Relaxed structures from a DFT study of the aqueous oxidation of the Si-Si bond of Si(OH)2-Si on an edge of a ten-atom cage cut from silicon and capped with H, as on a (100) face (a cluster model of silicon) by HO2⁻; 3 further explicit waters, multistep oxidation

They can include metastable forms and fragments. Learned potentials proposed many of the starting structures.

The reactants' complex (23 H, 7 O and 10 Si atoms, charge -1, singlet), relaxed in B3LYP-D4 in a continuum of water:
40
pbc="F F F"
O 0.651 -2.194 0.04
Si -0.028 -0.96 0.822
O -0.928 -1.496 2.129
Si 1.567 0.541 1.715
Si 2.8 1.477 -0.049
Si 1.38 2.638 -1.514
Si 0.322 4.361 -0.323
Si -0.925 3.456 1.447
Si 0.516 2.285 2.881
Si -2.533 1.989 0.572
Si -1.485 0.252 -0.606
Si -0.259 1.193 -2.37
O -0.289 -4.486 0.879
O -1.623 -4.041 1.213
O -2.597 -3.786 -1.263
O 3.28 -2.6 0.008
O -0.237 -2.957 -2.317
H 0.149 -3.625 0.564
H -1.347 -2.37 1.953
H 2.506 -0.166 2.638
H 3.517 0.406 -0.8
H 3.834 2.417 0.47
H 2.179 3.224 -2.63
H 1.342 5.31 0.207
H -0.576 5.128 -1.233
H -1.595 4.56 2.197
H -0.262 1.737 4.028
H 1.526 3.228 3.44
H -3.459 2.753 -0.312
H -3.349 1.43 1.688
H -2.542 -0.638 -1.175
H 0.394 0.113 -3.166
H -1.138 1.956 -3.302
H -2.062 -3.977 0.313
H -1.781 -3.481 -1.741
H -2.823 -4.639 -1.665
H 3.664 -1.799 -0.378
H 2.296 -2.424 0.021
H -0.229 -2.205 -2.928
H 0.143 -2.608 -1.453

The products' complex (23 H, 7 O and 10 Si atoms, charge -1, singlet), relaxed in B3LYP-D4 in a continuum of water:
40
pbc="F F F"
O -0.735 -0.816 2.763
Si -0.513 0.121 1.417
O -1.095 1.602 1.554
Si 1.806 0.072 1.039
Si 2.577 -2.117 0.681
Si 1.951 -3.002 -1.404
Si 2.698 -1.567 -3.104
Si 1.723 0.551 -2.832
Si 2.425 1.428 -0.772
Si -0.611 0.343 -2.951
Si -1.457 -1.191 -1.379
Si -0.37 -3.259 -1.633
O -1.247 -0.678 0.166
O -3.035 -0.383 4.177
O -2.83 2.507 -0.254
O 0.448 3.698 2.079
O -2.869 2.207 3.399
H -1.579 -0.706 3.272
H -2.195 1.999 2.679
H 2.517 0.598 2.243
H 2.079 -3.01 1.765
H 4.068 -2.148 0.741
H 2.607 -4.334 -1.566
H 4.183 -1.442 -3.051
H 2.339 -2.128 -4.437
H 2.185 1.455 -3.927
H 3.909 1.565 -0.822
H 1.865 2.799 -0.597
H -0.975 -0.157 -4.309
H -1.246 1.683 -2.781
H -2.92 -1.354 -1.617
H -0.657 -3.809 -2.989
H -0.882 -4.234 -0.627
H -3.111 0.577 3.932
H -2.15 2.15 0.387
H -2.382 2.512 -1.112
H -0.111 2.896 1.864
H 1.023 3.808 1.308
H -3.634 2.575 2.932
H -3.8 -0.812 3.764

An intermediate (23 H, 7 O and 10 Si atoms, charge -1, singlet), relaxed in B3LYP-D4 in a continuum of water:
40
pbc="F F F"
O -0.226 -2.209 1.102
Si -0.142 -0.466 1.334
O -0.031 -0.686 3.03
Si -2.308 0.149 0.618
Si -3.02 -1.341 -1.046
Si -1.517 -1.312 -2.849
Si -1.523 0.858 -3.745
Si -0.768 2.384 -2.128
Si -2.246 2.303 -0.307
Si 1.416 1.768 -1.524
Si 1.383 -0.347 -0.515
Si 0.676 -1.831 -2.189
O 0.486 1.285 1.532
O -0.044 2.009 2.701
O 3.107 1.335 2.37
O 2.698 -1.224 3.489
O 2.277 -3.343 1.626
H -0.78 -2.662 1.757
H -0.099 0.165 3.497
H -3.326 0.136 1.716
H -4.372 -0.98 -1.566
H -3.125 -2.723 -0.497
H -1.973 -2.271 -3.901
H -2.9 1.22 -4.189
H -0.642 0.918 -4.947
H -0.775 3.757 -2.715
H -3.592 2.756 -0.765
H -1.806 3.287 0.729
H 2.225 1.755 -2.781
H 2.018 2.808 -0.645
H 2.786 -0.703 -0.147
H 1.542 -1.723 -3.401
H 0.745 -3.25 -1.741
H -0.718 2.586 2.298
H 3.689 1.406 1.598
H 2.189 1.36 2.001
H 3.008 -0.376 3.099
H 1.72 -1.121 3.466
H 1.381 -3.018 1.378
H 2.587 -2.658 2.255
